Relaxed point defects in Y3CaInZnSe8 (Pmn21)

Each is one defect in a periodic cell, named by the atoms that it adds and removes. Nearby atoms may have rearranged, and its site needn't be the most stable one. Unless it was free, the lattice is the bulk crystal's, which may come from another functional.

One interstitial In atom (Ca4In5Se32Y12Zn4, charge +3), loosely relaxed in r2SCAN+rVV10:
57
Lattice="-8.2477 0 6.6945 -8.2477 0 -6.6945 0 -14.2464 0" pbc="T T T"
In -8.312 -9.614 -6.043
Se -6.372 -8.245 -4.908
Se -8.22 -4.728 -4.877
Se -8.235 -11.847 -4.821
Se -10.223 -8.317 -4.812
In -8.252 -2.085 -3.853
Ca -12.399 -0.285 -3.277
Ca -4.099 -0.276 -3.251
Y -6.2 -10.689 -3.187
Y -10.26 -10.754 -3.129
Y -8.272 -6.983 -3.054
Zn -4.495 -4.7 -2.772
Zn -12.204 -4.785 -2.686
Se -10.358 -13.133 -1.655
Se -6.15 -13.065 -1.675
Se -4.037 -9.607 -1.655
Se -8.229 -9.41 -1.683
Se -12.422 -9.639 -1.63
Se -12.362 -2.65 -1.611
Se -4.118 -2.667 -1.6
Se -14.416 -6.09 -1.511
Se -10.499 -6.079 -1.539
Se -6.019 -6.091 -1.542
Se -1.972 -6.13 -1.427
Se -8.233 -2.475 -1.386
In -12.42 -12.061 -0.536
In -4.084 -12.026 -0.544
Ca -8.236 -14.116 0.084
Y -10.35 -3.656 0.083
Y -6.133 -3.675 0.105
Y -14.315 -3.574 0.101
Y -2.154 -3.623 0.111
Y -12.356 -7.445 0.155
Y -4.126 -7.429 0.162
Zn -8.235 -9.459 0.718
Se -12.356 -4.991 1.617
Se -4.128 -4.991 1.645
Se -2.066 -1.251 1.621
Se -14.431 -1.228 1.637
Se -8.227 -11.712 1.657
Se -8.252 -4.758 1.687
Se -10.294 -1.316 1.663
Se -6.206 -1.326 1.661
Se -10.212 -8.34 1.75
Se -6.268 -8.342 1.758
Se -12.444 -11.96 1.978
Se -4.015 -11.964 1.974
In -8.255 -2.354 2.837
Y -10.266 -10.773 3.293
Y -6.186 -10.772 3.298
Y -8.247 -7.032 3.309
Se -8.227 -9.462 4.839
Se -6.196 -13.078 4.945
Se -10.301 -13.065 4.957
Se -8.245 -2.492 5.364
Zn -8.172 -6.162 6.528
Ca -8.25 -14.089 6.686

One interstitial In atom (Ca4In5Se32Y12Zn4, charge +1), relaxed in r2SCAN+rVV10:
57
Lattice="-8.2477 0 6.6945 -8.2477 0 -6.6945 0 -14.2464 0" pbc="T T T"
Ca -8.253 -14.02 -6.625
Zn -8.231 -9.379 -6.028
Se -8.224 -11.637 -5.026
Se -10.184 -8.261 -4.975
Se -8.302 -4.799 -5.032
Se -6.282 -8.282 -4.945
Se -6.293 -1.37 -4.949
In -8.4 -2.443 -3.869
Y -10.236 -10.63 -3.395
Y -6.239 -10.646 -3.316
Y -8.235 -7.008 -3.238
Ca -4.129 -0.266 -3.222
Zn -12.37 -5.082 -2.716
Zn -4.123 -4.952 -2.651
Se -12.369 -9.405 -1.823
Se -8.264 -9.412 -1.753
Se -6.169 -13.022 -1.73
Se -10.355 -12.947 -1.72
Se -4.122 -9.556 -1.685
Se -12.374 -2.755 -1.711
Se -4.125 -2.686 -1.679
Se -14.331 -6.062 -1.589
Se -10.407 -6.06 -1.592
Se -6.081 -6.053 -1.605
Se -2.16 -6.047 -1.609
Se -8.293 -2.368 -1.353
In -4.125 -11.948 -0.58
In -12.373 -11.665 -0.606
Y -6.13 -3.673 -0.017
Y -2.116 -3.67 -0.02
In -12.372 -0.48 0.045
Ca -8.247 -14.022 0.07
Y -12.367 -7.336 0.142
Y -4.118 -7.336 0.097
Y -14.419 -3.741 0.057
Y -10.325 -3.741 0.057
Zn -8.259 -9.381 0.666
Se -12.372 -4.917 1.62
Se -4.121 -4.908 1.573
Se -6.181 -1.285 1.572
Se -2.069 -1.284 1.572
Se -8.27 -11.638 1.669
Se -6.305 -8.263 1.716
Se -8.192 -4.8 1.664
Se -10.207 -1.37 1.746
Se -10.208 -8.281 1.752
Se -12.37 -11.882 1.936
Se -4.121 -11.922 1.941
In -8.099 -2.443 2.824
Y -6.255 -10.63 3.296
Ca -4.125 -0.248 3.318
Y -10.253 -10.647 3.381
Y -8.251 -7.011 3.456
Se -8.227 -9.414 4.941
Se -10.331 -13.027 4.961
Se -6.142 -12.944 4.976
Se -8.201 -2.365 5.34

Se in place of one Ca atom (Ca3In4Se33Y12Zn4, charge -2), loosely relaxed in r2SCAN+rVV10:
56
Lattice="-8.2477 0 6.6945 -8.2477 0 -6.6945 0 -14.2464 0" pbc="T T T"
Zn -8.224 -9.38 -5.975
Se -8.213 -11.63 -5.051
Se -10.179 -8.193 -4.936
Se -6.266 -8.189 -4.923
Se -8.249 -4.598 -4.854
In -8.311 -2.031 -3.989
Y -10.186 -10.619 -3.397
Y -6.254 -10.616 -3.37
Ca -4.074 -0.189 -3.308
Y -8.237 -6.911 -3.233
Ca -12.438 -0.176 -3.231
Zn -12.396 -4.828 -2.675
Zn -4.184 -4.884 -2.598
Se -6.135 -12.972 -1.754
Se -10.314 -12.947 -1.77
Se -12.283 -9.484 -1.678
Se -8.229 -9.338 -1.722
Se -4.17 -2.619 -1.674
Se -14.447 -12.921 -1.64
Se -4.149 -9.513 -1.64
Se -10.427 -5.967 -1.62
Se -12.468 -2.615 -1.618
Se -14.21 -6.086 -1.499
Se -2.292 -6.082 -1.541
Se -6.13 -5.972 -1.521
Se -8.198 -2.261 -1.439
In -12.376 -11.901 -0.585
In -4.087 -11.935 -0.562
Y -10.333 -3.544 -0.119
Y -1.977 -3.547 -0.091
Ca -8.238 -13.903 -0.002
Y -6.12 -3.544 0.061
Y -12.274 -7.321 0.166
Y -4.179 -7.288 0.188
Y -14.245 -3.593 0.384
Zn -8.227 -9.303 0.721
Se -10.438 -1.101 1.35
Se -4.093 -4.827 1.588
Se -8.314 -4.576 1.603
Se -2.231 -1.298 1.641
Se -6.267 -1.15 1.629
Se -14.451 -1.125 1.595
Se -8.221 -11.557 1.73
Se -12.173 -4.911 1.675
Se -10.138 -8.168 1.829
Se -6.328 -8.163 1.842
Se -12.306 -11.799 1.952
Se -4.147 -11.833 1.965
In -8.438 -2.076 2.667
Y -10.225 -10.57 3.449
Y -6.225 -10.597 3.476
Y -8.242 -6.726 3.56
Se -10.275 -12.931 4.997
Se -8.229 -9.232 4.985
Se -7.791 -3.7 5.033
Se -8.825 -1.419 5.135

Se in place of one Ca atom (Ca3In4Se33Y12Zn4, charge -4), loosely relaxed in r2SCAN+rVV10:
56
Lattice="-8.2477 0 6.6945 -8.2477 0 -6.6945 0 -14.2464 0" pbc="T T T"
Zn -8.252 -9.193 -6.121
Se -8.31 -13.982 -6.032
Se -8.247 -11.407 -5.056
Se -8.24 -4.888 -5.124
Se -10.256 -8.238 -5.019
Se -6.241 -8.244 -5.025
Se -5.773 -1.928 -4.595
Se -10.709 -2.003 -4.531
In -8.243 -1.466 -4.142
Y -10.246 -10.631 -3.385
Y -6.249 -10.629 -3.387
Y -8.248 -6.904 -3.355
Zn -12.409 -4.767 -2.768
Zn -4.072 -4.778 -2.766
Se -10.305 -12.998 -1.757
Se -6.185 -12.999 -1.76
Se -12.343 -9.499 -1.76
Se -4.152 -9.498 -1.763
Se -8.247 -9.35 -1.801
Se -6.029 -5.951 -1.766
Se -10.463 -5.94 -1.764
Se -14.318 -6.017 -1.679
Se -2.168 -6.019 -1.678
Se -12.532 -2.617 -1.591
Se -3.968 -2.62 -1.599
Se -8.242 -2.247 -1.537
In -12.401 -11.925 -0.666
In -4.094 -11.921 -0.667
Y -10.33 -3.512 -0.086
Y -6.168 -3.523 -0.098
Y -12.334 -7.244 -0.015
Y -4.163 -7.248 -0.015
Y -14.49 -3.66 0.089
Y -2.021 -3.674 0.103
Ca -8.239 -14.165 0.182
Zn -8.247 -9.362 0.62
Se -8.25 -4.981 1.162
Se -4.254 -4.961 1.508
Se -12.259 -4.95 1.507
Se -8.249 -11.615 1.637
Se -6.286 -8.265 1.661
Se -10.203 -8.249 1.657
Se -10.145 -1.438 1.77
Se -6.317 -1.439 1.75
Se -12.37 -11.899 1.872
Se -4.123 -11.899 1.871
In -8.222 -2.899 3.228
Y -10.264 -10.597 3.313
Y -6.232 -10.613 3.324
Y -8.239 -6.768 3.304
Ca -12.218 -0.235 3.394
Ca -4.254 -0.235 3.388
Se -8.246 -9.249 4.828
Se -10.298 -12.883 4.881
Se -6.193 -12.904 4.89
Se -8.27 -1.78 5.879

Se in place of one Ca atom (Ca3In4Se33Y12Zn4, charge -1, atomic moments summing to 0.7 μB), loosely relaxed in r2SCAN+rVV10:
56
Lattice="-8.2477 0 6.6945 -8.2477 0 -6.6945 0 -14.2464 0" pbc="T T T"
Zn -8.229 -9.376 -5.974
Se -8.216 -11.633 -5.065
Se -10.182 -8.191 -4.933
Se -6.272 -8.181 -4.93
Se -8.24 -4.59 -4.85
In -8.269 -2.031 -3.986
Y -10.187 -10.624 -3.401
Y -6.259 -10.613 -3.386
Ca -4.105 -0.17 -3.304
Y -8.236 -6.93 -3.223
Ca -12.46 -0.155 -3.233
Zn -12.396 -4.838 -2.667
Zn -4.163 -4.881 -2.599
Se -10.327 -12.964 -1.779
Se -6.153 -12.962 -1.753
Se -12.283 -9.497 -1.674
Se -4.157 -9.503 -1.654
Se -8.23 -9.347 -1.728
Se -4.107 -2.609 -1.659
Se -14.455 -12.933 -1.649
Se -2.252 -6.071 -1.553
Se -10.426 -5.96 -1.622
Se -12.473 -2.609 -1.629
Se -14.242 -6.049 -1.512
Se -6.117 -5.957 -1.528
Se -8.199 -2.237 -1.443
In -12.376 -11.912 -0.58
In -4.114 -11.913 -0.564
Y -10.325 -3.545 -0.12
Ca -8.249 -13.885 0.008
Y -2.012 -3.613 -0.023
Y -6.125 -3.538 0.047
Y -12.286 -7.325 0.154
Y -4.165 -7.294 0.169
Y -14.218 -3.604 0.407
Zn -8.23 -9.327 0.71
Se -10.445 -1.108 1.378
Se -4.112 -4.83 1.595
Se -8.304 -4.564 1.615
Se -2.213 -1.301 1.608
Se -6.283 -1.153 1.646
Se -14.456 -1.104 1.554
Se -8.225 -11.565 1.743
Se -12.149 -4.915 1.675
Se -10.143 -8.186 1.806
Se -6.316 -8.18 1.817
Se -12.308 -11.806 1.952
Se -4.15 -11.834 1.964
In -8.456 -2.075 2.684
Y -10.23 -10.573 3.45
Y -6.225 -10.587 3.467
Y -8.234 -6.792 3.504
Se -10.298 -12.933 5.019
Se -8.229 -9.24 4.981
Se -7.809 -3.661 5.066
Se -8.757 -1.388 5.209

Se in place of one Ca atom (Ca3In4Se33Y12Zn4, charge -5, atomic moments summing to 0.6 μB), loosely relaxed in r2SCAN+rVV10:
56
Lattice="-8.2477 0 6.6945 -8.2477 0 -6.6945 0 -14.2464 0" pbc="T T T"
Se -8.311 -13.902 -6.061
Zn -8.249 -9.211 -6.127
Se -8.241 -4.928 -5.127
Se -8.251 -11.408 -5.04
Se -10.259 -8.241 -5.026
Se -6.234 -8.25 -5.029
Se -10.668 -2.007 -4.493
Se -5.818 -1.943 -4.546
In -8.247 -1.269 -4.078
Y -10.258 -10.618 -3.366
Y -6.238 -10.624 -3.371
Y -8.247 -6.945 -3.378
Zn -12.421 -4.756 -2.763
Zn -4.069 -4.765 -2.766
Se -10.281 -13.018 -1.785
Se -6.211 -13.023 -1.797
Se -8.246 -9.347 -1.794
Se -10.467 -5.937 -1.775
Se -6.027 -5.948 -1.774
Se -12.355 -9.518 -1.734
Se -4.145 -9.522 -1.738
Se -14.342 -5.994 -1.684
Se -2.149 -5.995 -1.689
Se -12.545 -2.608 -1.578
Se -3.953 -2.614 -1.586
Se -8.243 -2.272 -1.518
In -12.403 -11.98 -0.661
In -4.092 -11.983 -0.66
Y -10.326 -3.518 -0.086
Y -6.169 -3.527 -0.095
Y -12.343 -7.241 -0.042
Y -4.149 -7.248 -0.047
Y -2.006 -3.667 0.134
Y -14.503 -3.648 0.122
Ca -8.239 -14.161 0.158
Zn -8.244 -9.367 0.627
Se -8.25 -4.978 1.181
Se -12.259 -4.954 1.507
Se -4.251 -4.966 1.51
Se -8.246 -11.617 1.619
Se -6.274 -8.264 1.657
Se -10.212 -8.248 1.652
Se -10.168 -1.416 1.737
Se -6.295 -1.415 1.719
Se -12.39 -11.892 1.901
Se -4.096 -11.888 1.907
In -8.225 -2.845 3.23
Y -10.282 -10.614 3.303
Y -6.211 -10.631 3.312
Y -8.238 -6.82 3.281
Ca -12.237 -0.224 3.374
Ca -4.235 -0.222 3.369
Se -10.287 -12.911 4.831
Se -6.202 -12.931 4.847
Se -8.246 -9.275 4.821
Se -8.27 -1.794 5.924

Se in place of one Y atom (Ca4In4Se33Y11Zn4, charge -1), relaxed in r2SCAN+rVV10:
56
Lattice="-8.2477 0 6.6945 -8.2477 0 -6.6945 0 -14.2464 0" pbc="T T T"
Zn -8.253 -9.375 -6.058
Se -8.229 -11.655 -5.081
Se -10.234 -8.298 -4.992
Se -6.345 -8.213 -4.978
Se -8.488 -4.675 -4.857
Se -6.232 -1.496 -4.757
In -9.474 -2.709 -3.525
Y -10.237 -10.659 -3.39
Y -6.25 -10.601 -3.397
Y -8.348 -6.912 -3.26
Ca -4.085 -0.221 -3.263
Zn -12.356 -5.079 -2.779
Zn -4.21 -4.818 -2.53
Se -11.86 -2.703 -2.289
Se -10.333 -13.05 -1.814
Se -6.161 -12.975 -1.781
Se -8.266 -9.392 -1.79
Se -12.341 -9.563 -1.708
Se -4.141 -9.526 -1.747
Se -14.289 -5.992 -1.656
Se -2.199 -6.003 -1.677
Se -6.145 -6.015 -1.588
Se -4.136 -2.588 -1.599
Se -10.41 -5.996 -1.49
Se -8.215 -2.283 -1.356
In -12.339 -11.968 -0.616
In -4.091 -11.928 -0.64
Y -1.969 -3.603 -0.114
Ca -16.312 -14.168 0.035
Ca -8.25 -13.977 0.031
Y -12.461 -7.285 -0.002
Y -4.131 -7.292 0.044
Y -6.189 -3.644 0.041
Y -10.532 -3.423 0.049
Zn -8.297 -9.301 0.641
Se -13.698 -3.237 0.568
Se -2.079 -1.093 1.35
Se -4.102 -4.905 1.478
Se -8.253 -11.569 1.646
Se -6.253 -1.237 1.568
Se -10.238 -8.192 1.724
Se -6.312 -8.229 1.69
Se -12.326 -4.902 1.736
Se -8.366 -4.648 1.651
Se -10.273 -1.138 1.674
Se -12.369 -11.9 1.912
Se -4.158 -11.81 1.881
In -8.25 -2.277 2.856
Ca -4.15 -0.169 3.208
Y -10.26 -10.585 3.318
Y -6.251 -10.572 3.34
Y -8.186 -6.867 3.423
Se -6.142 -12.988 4.897
Se -8.263 -9.327 4.902
Se -10.255 -12.956 4.957
Se -7.944 -2.473 5.331

Se in place of one Y atom (Ca4In4Se33Y11Zn4, charge -3), relaxed in r2SCAN+rVV10:
56
Lattice="-8.2477 0 6.6945 -8.2477 0 -6.6945 0 -14.2464 0" pbc="T T T"
Ca -8.209 -13.98 -6.628
Zn -7.806 -9.587 -6.146
Se -10.241 -1.173 -5.06
Se -8.226 -4.706 -4.962
Se -8.172 -11.711 -4.917
Se -10.502 -7.554 -4.048
In -8.219 -2.345 -3.928
Y -10.241 -10.357 -3.376
Y -6.284 -10.517 -3.281
Ca -12.36 -0.237 -3.293
Ca -4.07 -0.214 -3.256
Zn -4.075 -4.9 -2.558
Zn -12.367 -4.76 -2.567
Se -10.328 -12.91 -1.797
Se -4.154 -9.445 -1.755
Se -6.103 -12.979 -1.715
Se -8.232 -9.325 -1.74
Se -12.42 -9.563 -1.643
Se -14.352 -5.93 -1.598
Se -10.465 -5.927 -1.559
Se -4.024 -2.581 -1.636
Se -5.944 -6.016 -1.511
Se -2.033 -5.944 -1.547
Se -12.41 -2.512 -1.534
Se -8.249 -2.311 -1.394
In -12.35 -11.933 -0.551
In -4.111 -11.798 -0.577
Y -6.088 -3.661 -0.076
Ca -8.259 -13.966 -0.018
Y -10.367 -3.64 0.012
Y -12.373 -7.251 0.088
Y -14.418 -3.632 0.138
Y -2.015 -3.59 0.095
Y -4.009 -7.165 0.287
Zn -8.234 -9.423 0.616
Se -1.969 -9.03 0.794
Se -10.257 -1.22 1.618
Se -6.194 -1.192 1.564
Se -8.266 -11.663 1.699
Se -14.413 -8.306 1.673
Se -6.275 -8.281 1.713
Se -10.162 -8.228 1.731
Se -12.34 -4.856 1.668
Se -8.212 -4.675 1.671
Se -4.135 -4.647 1.685
Se -14.419 -1.202 1.654
Se -12.379 -11.923 1.978
Se -4.069 -11.94 1.954
In -8.193 -2.267 2.76
Y -6.191 -10.659 3.278
Y -10.28 -10.587 3.332
Y -8.201 -6.95 3.415
Se -8.154 -9.407 4.817
Se -6.149 -13.001 4.956
Se -10.299 -12.922 4.993
Se -8.197 -2.299 5.296

Se in place of one Y atom (Ca4In4Se33Y11Zn4, charge -5), loosely relaxed in r2SCAN+rVV10:
56
Lattice="-8.2477 0 6.6945 -8.2477 0 -6.6945 0 -14.2464 0" pbc="T T T"
Ca -8.255 -13.968 -6.616
Zn -8.109 -9.67 -6.163
Se -10.252 -1.2 -5.007
Se -8.216 -4.702 -4.92
Se -8.214 -11.772 -4.84
Se -10.47 -7.568 -4.239
In -8.206 -2.342 -3.891
Y -10.335 -10.274 -3.463
Y -6.307 -10.458 -3.288
Ca -12.337 -0.233 -3.174
Ca -4.081 -0.162 -3.239
Zn -12.29 -4.865 -2.572
Zn -4.083 -4.877 -2.494
Se -4.207 -9.139 -2.145
Se -8.274 -9.261 -1.786
Se -14.393 -12.994 -1.652
Se -10.284 -12.893 -1.735
Se -5.916 -12.817 -1.586
Se -12.437 -9.511 -1.648
Se -14.342 -5.923 -1.594
Se -1.993 -5.911 -1.576
Se -4.009 -2.542 -1.581
Se -5.963 -5.961 -1.463
Se -12.41 -2.578 -1.532
Se -10.46 -5.941 -1.392
Se -8.231 -2.294 -1.354
In -12.316 -11.876 -0.555
In -3.762 -11.607 -0.553
Ca -8.149 -13.91 -0.024
Y -6.063 -3.649 -0.011
Y -10.377 -3.643 0.068
Y -2.022 -3.628 0.143
Y -12.413 -7.265 0.175
Y -3.902 -7.312 0.211
Y -14.419 -3.645 0.155
Se -2.353 -9.613 0.526
Zn -8.174 -9.416 0.554
Se -14.63 -8.344 1.51
Se -10.243 -1.179 1.613
Se -6.18 -1.186 1.645
Se -8.279 -11.626 1.672
Se -6.231 -8.293 1.698
Se -10.114 -8.218 1.677
Se -12.371 -4.837 1.734
Se -4.114 -4.714 1.685
Se -8.203 -4.637 1.724
Se -14.421 -1.198 1.671
Se -12.406 -11.889 1.969
Se -4.142 -12.063 2.072
In -8.217 -2.221 2.806
Y -6.181 -10.695 3.276
Y -10.303 -10.55 3.348
Y -8.158 -6.985 3.373
Se -10.156 -13.041 4.786
Se -8.134 -9.386 4.776
Se -8.205 -2.316 5.345

Se in place of one Y atom (Ca4In4Se33Y11Zn4, charge -2, atomic moments summing to 0.7 μB), loosely relaxed in r2SCAN+rVV10:
56
Lattice="-8.2477 0 6.6945 -8.2477 0 -6.6945 0 -14.2464 0" pbc="T T T"
Ca -8.198 -14.001 -6.64
Zn -7.694 -9.654 -6.152
Se -6.158 -8.29 -4.992
Se -8.259 -4.735 -4.979
Se -8.141 -11.71 -4.915
Se -10.784 -7.651 -3.883
In -8.239 -2.368 -3.938
Y -6.234 -10.504 -3.254
Y -10.177 -10.448 -3.319
Ca -12.355 -0.234 -3.31
Ca -4.081 -0.22 -3.273
Zn -4.091 -4.885 -2.593
Zn -12.394 -4.746 -2.595
Se -10.307 -12.944 -1.785
Se -8.211 -9.289 -1.756
Se -6.099 -12.973 -1.716
Se -4.088 -9.465 -1.697
Se -4.037 -2.58 -1.658
Se -12.394 -9.587 -1.615
Se -14.339 -5.955 -1.598
Se -5.988 -5.991 -1.565
Se -10.466 -5.935 -1.617
Se -2.067 -5.935 -1.564
Se -12.426 -2.521 -1.55
Se -8.266 -2.301 -1.406
In -4.087 -11.852 -0.575
In -12.335 -11.974 -0.542
Y -6.107 -3.632 -0.094
Ca -8.233 -13.969 0.004
Y -10.371 -3.61 0.005
Y -12.363 -7.272 0.103
Y -14.43 -3.654 0.131
Y -2.027 -3.572 0.076
Y -4.104 -7.111 0.194
Zn -8.228 -9.382 0.61
Se -1.913 -8.822 0.884
Se -12.327 -4.867 1.638
Se -10.259 -1.22 1.603
Se -6.19 -1.2 1.567
Se -1.996 -1.169 1.621
Se -8.234 -11.629 1.687
Se -6.275 -8.258 1.733
Se -10.153 -8.228 1.743
Se -8.224 -4.676 1.653
Se -4.145 -4.655 1.653
Se -14.432 -1.23 1.651
Se -12.369 -11.914 1.981
Se -4.036 -11.892 1.956
In -8.2 -2.274 2.754
Y -10.258 -10.604 3.332
Y -6.181 -10.642 3.299
Y -8.21 -6.922 3.43
Se -6.14 -12.995 4.95
Se -8.173 -9.394 4.873
Se -10.28 -12.946 4.977
Se -8.195 -2.314 5.285

Se in place of one In atom (Ca4In3Se33Y12Zn4, charge +1), loosely relaxed in r2SCAN+rVV10:
56
Lattice="-8.2477 0 6.6945 -8.2477 0 -6.6945 0 -14.2464 0" pbc="T T T"
Ca -8.246 -13.948 -6.674
Zn -8.246 -9.351 -6.035
Se -8.245 -4.82 -5.16
Se -8.248 -11.605 -5.025
Se -10.19 -8.224 -4.962
Se -6.301 -8.228 -4.964
Se -10.156 -1.33 -5.006
Se -6.333 -1.327 -5.006
Se -8.245 -2.446 -3.943
Y -10.26 -10.612 -3.356
Y -6.235 -10.613 -3.355
Ca -12.407 -0.228 -3.259
Ca -4.087 -0.225 -3.256
Y -8.244 -6.983 -3.211
Zn -12.353 -4.883 -2.697
Zn -4.144 -4.878 -2.696
Se -10.322 -12.995 -1.774
Se -6.172 -12.994 -1.77
Se -8.247 -9.386 -1.75
Se -14.39 -12.992 -1.707
Se -12.363 -9.522 -1.695
Se -4.13 -9.521 -1.695
Se -14.306 -6.025 -1.653
Se -2.188 -6.021 -1.66
Se -12.379 -2.622 -1.672
Se -4.116 -2.617 -1.667
Se -10.41 -5.979 -1.61
Se -6.084 -5.98 -1.605
Se -8.247 -2.264 -1.382
In -12.329 -11.907 -0.578
In -4.163 -11.906 -0.577
Y -14.391 -3.685 -0.082
Y -2.099 -3.689 -0.085
Ca -8.248 -13.934 0.049
Y -10.366 -3.611 0.016
Y -6.127 -3.608 0.022
Y -12.36 -7.303 0.098
Y -4.128 -7.302 0.097
Zn -8.246 -9.366 0.675
Se -12.394 -4.857 1.571
Se -4.098 -4.857 1.57
Se -10.303 -1.221 1.583
Se -6.2 -1.215 1.589
Se -8.248 -11.605 1.704
Se -10.205 -8.252 1.73
Se -6.285 -8.257 1.728
Se -8.247 -4.688 1.657
Se -12.371 -11.926 1.947
Se -4.123 -11.929 1.948
In -8.252 -2.278 2.747
Y -10.261 -10.62 3.368
Y -6.233 -10.622 3.368
Y -8.243 -6.962 3.403
Se -8.246 -9.356 4.929
Se -10.35 -12.99 4.986
Se -8.246 -2.305 5.282

Ca in place of one Se atom (Ca5In4Se31Y12Zn4, charge +2), relaxed in r2SCAN+rVV10:
56
Lattice="-8.2477 0 6.6945 -8.2477 0 -6.6945 0 -14.2464 0" pbc="T T T"
Zn -8.314 -9.383 -6.023
Se -8.311 -11.644 -4.984
Se -6.316 -8.333 -4.975
Se -10.251 -8.276 -4.941
Se -8.248 -4.671 -4.921
Se -10.065 -1.283 -4.94
In -7.523 -2.014 -4.085
Y -10.315 -10.633 -3.352
Y -6.323 -10.659 -3.299
Y -8.252 -6.956 -3.285
Ca -4.028 -0.305 -2.947
Zn -12.381 -4.977 -2.693
Zn -4.131 -4.98 -2.64
Se -8.33 -9.403 -1.752
Se -12.476 -9.34 -1.844
Se -6.189 -13.041 -1.72
Se -2.138 -12.885 -1.672
Se -4.216 -9.499 -1.721
Se -14.344 -6.097 -1.666
Se -14.337 -13.065 -1.579
Se -10.546 -13.006 -1.591
Se -6.115 -6.053 -1.593
Se -10.46 -6.036 -1.608
Se -4.13 -2.73 -1.606
Se -12.509 -2.625 -1.595
Se -2.169 -5.997 -1.534
Se -8.311 -2.376 -1.522
In -12.459 -11.497 -0.56
In -4.227 -11.827 -0.535
Y -10.333 -3.691 -0.052
Ca -8.284 -14.087 0.015
Ca -0.181 -13.946 0.043
Y -14.526 -3.924 -0.019
Y -6.245 -3.633 -0.045
Y -4.168 -7.287 0.122
Ca -12.426 -0.334 0.082
Y -12.398 -7.28 0.162
Y -2.12 -3.604 0.202
Zn -8.266 -9.431 0.667
Se -4.232 -4.863 1.619
Se -12.408 -4.839 1.608
Se -6.293 -1.264 1.612
Se -8.365 -11.689 1.68
Se -10.253 -8.287 1.709
Se -8.308 -4.743 1.688
Se -10.344 -1.335 1.724
Se -6.354 -8.316 1.758
Se -12.485 -12.095 1.929
Se -4.205 -11.928 1.982
In -8.194 -2.42 2.873
Ca -4.07 -0.33 3.176
Y -6.367 -10.69 3.335
Y -10.36 -10.616 3.33
Y -8.347 -7.003 3.449
Se -8.335 -9.43 4.934
Se -8.248 -2.312 5.399

Ca in place of one Se atom (Ca5In4Se31Y12Zn4, charge +4), loosely relaxed in r2SCAN+rVV10:
56
Lattice="-8.2477 0 6.6945 -8.2477 0 -6.6945 0 -14.2464 0" pbc="T T T"
Zn -8.288 -9.37 -6.024
Se -8.282 -11.632 -4.995
Se -6.293 -8.307 -4.988
Se -8.256 -4.764 -5.038
Se -10.216 -8.243 -4.941
In -9.054 -2.824 -3.594
Y -10.293 -10.61 -3.393
Y -6.286 -10.665 -3.332
Y -8.224 -7.055 -3.236
Ca -3.885 -0.229 -2.866
Zn -12.319 -4.999 -2.713
Zn -4.184 -5.021 -2.667
Se -12.424 -9.307 -1.864
Se -6.149 -13.051 -1.765
Se -8.301 -9.455 -1.751
Se -10.486 -12.979 -1.661
Se -4.219 -9.469 -1.747
Se -14.276 -6.135 -1.732
Se -4.213 -2.742 -1.7
Se -2.091 -12.782 -1.595
Se -6.128 -6.069 -1.562
Se -2.198 -6.064 -1.629
Se -10.367 -5.935 -1.592
Se -12.414 -2.615 -1.599
Se -14.286 -13.042 -1.528
Se -8.293 -2.303 -1.302
In -12.376 -11.446 -0.561
In -4.252 -11.777 -0.539
Y -14.468 -3.969 -0.181
Y -2.142 -3.693 -0.115
Ca -8.25 -13.901 0.034
Ca -0.137 -13.871 0.032
Y -6.167 -3.734 0.033
Ca -12.228 -0.262 0.028
Y -4.146 -7.339 0.137
Y -12.36 -7.303 0.154
Y -10.357 -3.72 0.159
Zn -8.22 -9.407 0.66
Se -6.269 -1.249 1.502
Se -4.087 -4.855 1.597
Se -12.51 -4.841 1.598
Se -2.046 -1.278 1.573
Se -8.337 -11.637 1.724
Se -10.214 -8.266 1.675
Se -6.312 -8.305 1.759
Se -8.251 -4.697 1.788
Se -10.301 -1.292 1.791
Se -12.428 -12.098 1.919
Se -4.202 -11.885 1.971
In -8.116 -2.325 2.877
Ca -4.21 -0.236 3.193
Y -10.341 -10.566 3.346
Y -6.337 -10.661 3.374
Y -8.309 -7.039 3.41
Se -8.311 -9.399 4.95
Se -8.171 -2.25 5.422

Ca in place of one Se atom (Ca5In4Se31Y12Zn4, charge -2), loosely relaxed in r2SCAN+rVV10:
56
Lattice="-8.2477 0 6.6945 -8.2477 0 -6.6945 0 -14.2464 0" pbc="T T T"
Zn -8.23 -9.225 -6.104
Se -8.236 -11.476 -5.153
Se -6.273 -8.168 -4.981
Se -10.18 -8.168 -4.94
Se -10.145 -1.339 -4.933
Se -8.184 -4.64 -4.813
In -7.557 -1.913 -4.072
Y -10.287 -10.613 -3.388
Y -6.267 -10.579 -3.363
Y -8.19 -6.921 -3.209
Ca -4.134 -0.184 -3.083
Zn -12.271 -5.039 -2.725
Zn -4.052 -4.896 -2.627
Se -10.007 -13.093 -2.269
Se -6.343 -12.954 -1.757
Se -8.292 -9.363 -1.758
Se -14.189 -6.357 -1.804
Se -4.211 -9.42 -1.664
Se -12.484 -2.818 -1.657
Se -2.24 -12.888 -1.647
Se -12.407 -9.829 -1.606
Se -2.076 -5.985 -1.562
Se -4.02 -2.66 -1.623
Se -10.366 -6.041 -1.547
Se -6.046 -5.946 -1.549
Se -8.292 -2.464 -1.491
In -12.043 -12.393 -0.568
In -4.363 -11.826 -0.583
Ca -8.442 -14.12 -0.067
Y -12.267 -7.544 0.023
Y -14.428 -4.323 -0.021
Ca -13.48 -0.783 0.041
Ca -0.357 -13.877 0.071
Y -4.109 -7.225 0.131
Y -10.319 -3.605 0.085
Y -1.943 -3.565 0.126
Y -6.22 -3.49 0.117
Zn -8.205 -9.467 0.663
Se -10.919 -1.148 1.283
Se -6.148 -1.058 1.368
Se -12.308 -5.048 1.608
Se -4.084 -4.807 1.593
Se -8.377 -11.686 1.682
Se -10.168 -8.265 1.702
Se -6.279 -8.339 1.729
Se -4.207 -11.845 1.932
Se -8.268 -4.361 1.932
Se -12.461 -11.888 2.151
In -8.362 -1.373 3.154
Ca -4.112 -0.262 3.18
Y -8.266 -6.851 3.261
Y -6.345 -10.751 3.435
Y -10.39 -10.594 3.371
Se -6.413 -13.234 4.794
Se -8.322 -9.294 4.867
Se -7.797 -2.299 5.861
